Relaxed crystal structures

CaCuGe2O6 (C2/c), relaxed in r2SCAN+U:
{"group": "C2/c", "cell": {"a": 10.273, "b": 9.069, "c": 5.375, "beta": 107.42}, "sites": [["Ca", "4e", 0, 0.1969, 0.25], ["Cu", "4e", 0, 0.5948, 0.25], ["Ge", "8f", 0.2178, 0.0988, 0.7872], ["O", "8f", 0.1053, 0.4055, 0.118], ["O", "8f", 0.142, 0.2621, 0.662], ["O", "8f", 0.1428, 0.0282, 0.0224]]}

CuGeO3 (Pnma), relaxed in r2SCAN+U:
{"group": "Pbnm", "cell": {"a": 4.736, "b": 5.028, "c": 8.941}, "sites": [["Cu", "4a", 0, 0, 0], ["Ge", "4c", 0.5201, 0.0757, 0.25], ["O", "4c", 0.853, 0.2443, 0.25], ["O", "8d", 0.347, 0.1825, 0.0882]]}

Cu2GeO4 (C2/m), relaxed in r2SCAN+U:
{"group": "C2/m", "cell": {"a": 7.839, "b": 8.089, "c": 2.953, "beta": 127.19}, "sites": [["Ge", "2a", 0, 0, 0], ["Cu", "4e", 0.25, 0.25, 0], ["O", "4g", 0, 0.2265, 0], ["O", "4i", 0.205, 0, 0.8513]]}

Zn2GeO4 (I-42d), relaxed in r2SCAN+U:
{"group": "I-42d", "cell": {"a": 7.117, "c": 6.655}, "sites": [["Zn", "8d", 0.1492, 0.25, 0.125], ["Ge", "4b", 0, 0, 0.5], ["O", "16e", 0.2925, 0.4846, 0.1429]]}
